Relaxed structures from a DFT study of interstitial O at the metastable form of the coincidence interface of C54 TiSi2(001) with N-terminated TiN(111)

They can include metastable forms and reference structures, such as a clean host or a free molecule. Learned potentials proposed many of the starting structures, and made any amorphous part.

A slab (N76Si80Ti97, net moment 1.4 μB), relaxed in r2SCAN with the first 59 atoms held:
253
Lattice="11.873 4.1324 0 2.3153 12.3972 0 0 0 33.23" pbc="T T F"
Ti 6.681 12.847 12.448
Ti 1.513 0.639 12.522
Ti 5.979 2.877 12.541
Ti 7.616 5.262 12.514
Ti 4.733 5.464 12.549
Ti 12.098 7.407 12.549
Ti 9.21 7.651 12.517
Ti 6.356 7.856 12.505
Ti 3.435 8.077 12.505
Ti 7.928 10.238 12.548
Ti 5.11 10.427 12.481
Ti 3.102 3.053 12.57
Ti 10.534 5.026 12.566
Ti 1.791 5.681 12.616
Ti 10.799 10.035 12.579
Ti 2.23 10.663 12.608
Ti 12.423 12.433 12.615
Ti 9.538 12.677 12.582
Ti 11.206 15.053 12.567
N 4.486 2.087 13.59
N 1.609 2.26 13.645
N 10.602 6.675 13.614
N 7.726 6.929 13.596
N 1.984 7.333 13.628
N 6.113 4.529 13.705
N 6.452 9.472 13.668
N 5.291 12.108 13.702
N 9.004 4.4 13.827
N 9.258 9.31 13.815
N 3.703 9.65 13.781
N 10.833 11.763 13.75
N 7.948 11.984 13.769
N 2.391 12.278 13.806
N 9.711 14.342 13.759
N 12.093 9.033 13.856
N 12.606 14.183 13.867
N 3.217 4.712 14.22
N 4.814 7.095 14.188
Si 4.128 8.533 15.147
Ti 4.155 11.219 15.131
Si 6.618 12.36 15.052
Ti 9.077 11.016 15.167
Si 8.97 5.514 15.3
Ti 6.744 7.011 15.324
Ti 11.276 15.274 15.314
Si 1.839 1.852 15.378
Ti 4.311 2.91 15.352
Si 6.627 4.293 15.409
Si 4.253 5.746 15.351
Ti 11.431 7.12 15.373
Si 9.136 8.355 15.383
Si 6.536 9.832 15.397
Si 11.361 12.067 15.446
Si 13.204 13.62 15.448
Si 9.004 14.188 15.393
Si 11.645 4.557 15.455
Ti 1.834 7.019 15.526
Si 11.561 9.672 15.485
Si 1.997 4.238 15.583
Ti 6.572 11.188 5.637
N 5.192 12.13 6.349
N 6.457 9.524 6.355
N 8.068 11.913 6.359
N 4.493 2.137 6.517
N 1.642 2.326 6.537
N 8.991 4.294 6.537
N 6.105 4.532 6.535
N 3.23 4.749 6.544
N 10.618 6.688 6.534
N 7.728 6.947 6.53
N 4.837 7.167 6.537
N 9.345 9.301 6.524
N 3.561 9.731 6.522
N 2.34 12.323 6.537
N 12.555 14.074 6.548
N 9.657 14.288 6.543
N 1.94 7.346 6.556
N 12.22 9.082 6.551
N 10.916 11.675 6.557
Ti 3.02 1.356 7.327
Ti 7.82 8.628 7.329
Ti 4.976 8.849 7.331
Ti 9.386 10.964 7.342
Ti 3.745 11.388 7.328
Ti 8.144 13.543 7.335
Ti 7.475 3.573 7.363
Ti 4.604 3.809 7.377
Ti 1.735 4.003 7.377
Ti 11.999 5.733 7.364
Ti 9.101 5.97 7.356
Ti 6.22 6.209 7.356
Ti 3.333 6.422 7.379
Ti 10.725 8.345 7.38
Ti 2.056 9.006 7.396
Ti 12.311 10.744 7.399
Ti 11.044 13.349 7.381
Ti 12.688 15.744 7.368
N 1.513 0.661 8.848
N 6.337 7.867 8.841
N 5.996 2.856 8.874
N 3.108 3.083 8.88
N 10.5 5.019 8.88
N 7.621 5.243 8.873
N 4.723 5.467 8.889
N 1.838 5.677 8.902
N 12.107 7.419 8.88
N 9.228 7.634 8.881
N 3.446 8.064 8.886
N 10.836 10.026 8.911
N 8.002 10.219 8.912
N 5.027 10.444 8.9
N 2.184 10.668 8.889
N 12.437 12.417 8.907
N 9.556 12.629 8.865
N 6.696 12.913 8.907
N 11.192 15.025 8.894
Ti 5.205 12.109 9.937
Ti 4.494 2.169 10.031
Ti 1.612 2.348 10.049
Ti 9.001 4.295 10.039
Ti 10.614 6.677 10.043
Ti 7.715 6.898 10.031
Ti 4.828 7.124 10.031
Ti 9.347 9.292 10.042
Ti 6.453 9.538 9.968
Ti 3.558 9.72 10.048
Ti 8.053 11.904 9.958
Ti 9.689 14.318 10.044
Ti 6.112 4.527 10.074
Ti 3.227 4.746 10.077
Ti 1.952 7.324 10.102
Ti 12.225 9.088 10.072
Ti 10.953 11.693 10.097
Ti 2.315 12.324 10.067
Ti 12.573 14.077 10.076
N 6.577 11.178 11.218
N 2.992 1.408 11.261
N 7.503 3.575 11.298
N 4.601 3.812 11.315
N 1.73 4.012 11.321
N 12.005 5.735 11.289
N 9.12 5.966 11.294
N 6.207 6.183 11.29
N 3.331 6.394 11.329
N 10.724 8.372 11.306
N 7.822 8.578 11.267
N 4.965 8.776 11.254
N 2.062 9.005 11.335
N 9.429 10.985 11.323
N 3.71 11.387 11.294
N 11.057 13.373 11.331
N 8.193 13.591 11.264
N 12.706 15.745 11.327
N 12.319 10.752 11.354
Ti 3.024 9.06 17.382
Ti 7.815 9.076 17.433
Si 7.788 11.818 17.414
Ti 10.168 13.204 17.436
Ti 5.476 13.252 17.371
Ti 5.463 4.987 17.495
Ti 10.213 4.958 17.458
Si 5.426 7.712 17.491
Si 10.204 10.436 17.532
Si 5.45 10.573 17.468
Si 3.003 11.779 17.457
Si 12.568 14.672 17.521
Si 5.506 2.248 17.585
Si 0.789 2.279 17.61
Si 7.787 3.542 17.55
Si 3.119 3.589 17.601
Si 3.148 6.327 17.568
Si 7.91 6.377 17.554
Si 10.187 7.669 17.575
Ti 12.629 9.091 17.646
Si 12.51 11.764 17.693
Ti 0.723 0.796 19.625
Si 3.137 2.184 19.648
Si 10.156 3.593 19.63
Si 10.239 6.337 19.646
Si 3.043 7.727 19.627
Si 7.809 7.708 19.637
Ti 5.452 9.112 19.598
Si 3.118 10.463 19.577
Si 7.85 10.496 19.577
Si 10.155 11.82 19.626
Si 5.392 11.856 19.575
Ti 7.795 13.206 19.65
Si 0.701 3.548 19.732
Si 5.447 3.556 19.692
Ti 3.111 4.966 19.718
Ti 7.834 4.954 19.677
Si 5.515 6.378 19.651
Ti 10.213 9.085 19.69
Ti 12.556 13.246 19.681
Si 10.203 14.598 19.662
Si 12.613 10.481 19.754
Si 4.219 9.766 21.722
Ti 6.603 11.153 21.715
Si 4.274 12.543 21.738
Ti 13.75 15.283 21.678
Si 4.265 1.498 21.83
Ti 1.927 2.878 21.82
Ti 6.696 2.909 21.844
Si 9.091 4.285 21.778
Si 1.876 5.65 21.838
Si 6.59 5.611 21.831
Si 11.4 5.678 21.753
Ti 4.243 7.007 21.767
Ti 9.037 7.045 21.773
Si 1.909 8.396 21.82
Si 6.667 8.431 21.764
Si 8.957 9.793 21.772
Ti 11.355 11.163 21.827
Si 9.037 12.545 21.78
Si 11.33 13.862 21.836
Si 4.322 4.248 21.877
Si 11.399 8.454 21.86
Si 11.438 4.244 23.731
Si 4.413 8.394 23.821
Si 13.66 14.01 23.818
Si 1.74 4.317 23.898
Si 9.094 5.604 23.933
Si 4.372 5.665 23.899
Ti 6.692 7.037 23.94
Si 8.815 8.51 23.878
Si 6.627 9.781 23.95
Ti 4.227 11.155 23.889
Si 6.593 12.441 23.889
Si 8.698 13.769 23.891
Ti 11.38 15.287 23.937
Si 1.789 1.365 23.979
Ti 1.979 7.038 24.025
Ti 11.332 7.089 23.979
Si 11.572 9.789 23.995
Ti 8.999 11.136 23.953
Si 11.599 12.452 24.012
Ti 4.141 2.896 24.096
Si 6.884 4.474 24.112
Si 3.227 9.296 25.689
Si 10.063 9.309 25.716
Si 10.035 12.885 25.668
Si 2.91 5.072 25.823
Si 1.561 2.772 25.945
Ti 10.934 5.188 25.887
Si 9.173 7.059 25.893
Ti 6.61 2.774 25.971
Si 5.598 10.529 26.014
Ti 5.578 13.204 25.998
Ti 12.414 13.95 25.997
Ti 5.499 5.234 26.092
Si 5.392 7.975 26.054
Si 8.774 3.964 26.357
Si 4.175 3.121 26.733
